Relaxed structures: Fm-3m TaC(100) on Fm-3m SrO(100)

5 cells of TaC(100) on 4 of SrO(100), with [031] along [011]; the film is strained by +3.4% and +3.4% in the plane and −0.8% along its normal. The learned potential PET-MAD placed the film on the substrate, for up to three pairs of terminations. DFT then relaxed up to 6 Å on each side of the interface, with the rest of the substrate held and the rest of the film rigid, and the same atoms of each slab alone.

The interface (30 C, 28 O, 28 Sr and 30 Ta atoms), relaxed in r2SCAN+rVV10:
116
Lattice="7.2816 0 0 0 7.2816 0 0 0 43.2" pbc="T T F"
Sr 0 0 6.812
Sr 3.64 0 6.812
Sr 0 3.641 6.812
Sr 3.64 3.641 6.812
O 1.819 1.816 6.883
O 5.46 1.816 6.883
O 1.819 5.457 6.883
O 5.46 5.457 6.883
O 3.639 0.001 9.364
O 7.28 0.001 9.364
Sr 1.821 1.822 9.363
Sr 5.462 1.822 9.363
O 3.639 3.642 9.364
O 7.28 3.642 9.364
Sr 1.821 5.463 9.363
Sr 5.462 5.463 9.363
Sr 0 0 11.944
Sr 3.641 0 11.944
O 1.82 1.82 11.944
O 5.461 1.82 11.944
Sr 0 3.641 11.944
Sr 3.641 3.641 11.944
O 1.82 5.461 11.944
O 5.461 5.461 11.944
O 0 0 14.518
O 3.641 0 14.518
Sr 1.82 1.82 14.518
Sr 5.461 1.82 14.518
O 0 3.641 14.518
O 3.641 3.641 14.518
Sr 1.82 5.461 14.518
Sr 5.461 5.461 14.518
Sr 0 0 17.093
Sr 3.641 0 17.093
O 1.82 1.82 17.093
O 5.461 1.82 17.093
Sr 0 3.641 17.093
Sr 3.641 3.641 17.093
O 1.82 5.461 17.093
O 5.461 5.461 17.093
Sr 1.823 1.82 19.578
O 0.046 0.028 19.699
O 3.614 0.043 19.696
Sr 5.462 1.82 19.682
O 0.03 3.595 19.695
O 3.599 3.612 19.692
Sr 1.823 5.458 19.682
Sr 5.461 5.459 19.656
O 5.464 5.462 22.035
O 5.456 1.832 22.085
O 1.813 5.445 22.084
Sr 3.779 0.047 22.327
Sr 7.151 3.596 22.321
Sr 3.6 3.771 22.329
Sr 0.051 7.143 22.32
O 1.842 1.791 23.088
Ta 1.847 1.786 25.079
C 4.056 1.028 25.261
C 6.937 2.528 25.262
C 2.604 3.981 25.26
C 5.498 5.419 25.3
C 1.104 6.862 25.263
Ta 6.184 0.318 25.485
Ta 4.812 3.231 25.48
Ta 0.4 4.737 25.482
Ta 3.314 6.109 25.483
C 1.855 1.78 27.443
C 6.216 0.323 27.513
Ta 3.958 1.089 27.531
Ta 7.034 2.47 27.533
C 4.778 3.234 27.511
Ta 2.547 3.882 27.531
C 0.401 4.701 27.512
C 3.312 6.139 27.512
Ta 1.166 6.958 27.533
Ta 5.496 5.418 27.574
Ta 6.241 0.331 29.702
C 4.044 1.05 29.731
Ta 1.857 1.776 29.728
C 6.95 2.509 29.732
Ta 4.748 3.228 29.7
C 2.586 3.966 29.731
Ta 0.409 4.674 29.701
C 5.497 5.42 29.747
Ta 3.307 6.167 29.701
C 1.127 6.872 29.732
C 6.225 0.323 31.925
Ta 4.041 1.051 31.925
C 1.856 1.779 31.925
Ta 6.954 2.507 31.925
C 4.769 3.235 31.925
Ta 2.585 3.963 31.925
C 0.4 4.692 31.925
Ta 5.497 5.42 31.925
C 3.313 6.148 31.925
Ta 1.128 6.876 31.925
Ta 6.226 0.321 34.084
Ta 1.857 1.778 34.084
Ta 4.77 3.234 34.084
Ta 0.401 4.69 34.084
Ta 3.314 6.146 34.084
C 4.041 1.051 34.151
C 6.954 2.507 34.151
C 2.585 3.963 34.151
C 5.498 5.42 34.151
C 1.129 6.876 34.151
Ta 4.045 1.054 36.19
Ta 6.957 2.51 36.19
Ta 2.588 3.966 36.19
Ta 5.501 5.423 36.19
Ta 1.132 6.879 36.19
C 6.229 0.322 36.394
C 1.86 1.779 36.394
C 4.773 3.235 36.394
C 0.404 4.691 36.394
C 3.316 6.147 36.394

The strained slab of Fm-3m TaC(100) alone (30 C and 30 Ta atoms), relaxed in r2SCAN+rVV10:
60
Lattice="7.2816 0 0 0 7.2816 0 0 0 25.6" pbc="T T F"
C 4.052 1.041 7.254
C 6.965 2.497 7.254
C 2.596 3.954 7.254
C 5.508 5.41 7.254
C 1.139 6.866 7.254
Ta 6.237 0.313 7.422
Ta 1.868 1.769 7.422
Ta 4.78 3.225 7.422
Ta 0.411 4.682 7.422
Ta 3.324 6.138 7.422
C 6.237 0.313 9.468
Ta 4.052 1.041 9.526
C 1.868 1.769 9.468
Ta 6.965 2.497 9.526
C 4.78 3.225 9.468
Ta 2.596 3.953 9.526
C 0.411 4.682 9.468
Ta 5.508 5.41 9.526
C 3.324 6.138 9.468
Ta 1.139 6.866 9.526
Ta 6.236 0.313 11.675
C 4.052 1.042 11.715
Ta 1.867 1.77 11.675
C 6.964 2.498 11.715
Ta 4.78 3.226 11.675
C 2.595 3.954 11.715
Ta 0.411 4.682 11.675
C 5.508 5.41 11.715
Ta 3.324 6.138 11.675
C 1.139 6.867 11.715
C 6.237 0.313 13.9
Ta 4.052 1.041 13.9
C 1.868 1.769 13.9
Ta 6.965 2.497 13.9
C 4.78 3.225 13.9
Ta 2.596 3.954 13.9
C 0.411 4.682 13.9
Ta 5.509 5.41 13.9
C 3.324 6.138 13.9
Ta 1.14 6.866 13.9
Ta 6.238 0.311 16.058
C 4.053 1.041 16.125
Ta 1.869 1.768 16.058
C 6.965 2.497 16.125
Ta 4.781 3.224 16.058
C 2.596 3.954 16.125
Ta 0.412 4.68 16.058
C 5.509 5.41 16.125
Ta 3.325 6.137 16.058
C 1.14 6.866 16.125
Ta 4.056 1.044 18.165
Ta 6.969 2.5 18.165
Ta 2.6 3.956 18.165
Ta 5.513 5.413 18.165
Ta 1.144 6.869 18.165
C 6.24 0.312 18.369
C 1.871 1.769 18.369
C 4.784 3.225 18.369
C 0.415 4.681 18.369
C 3.328 6.138 18.369
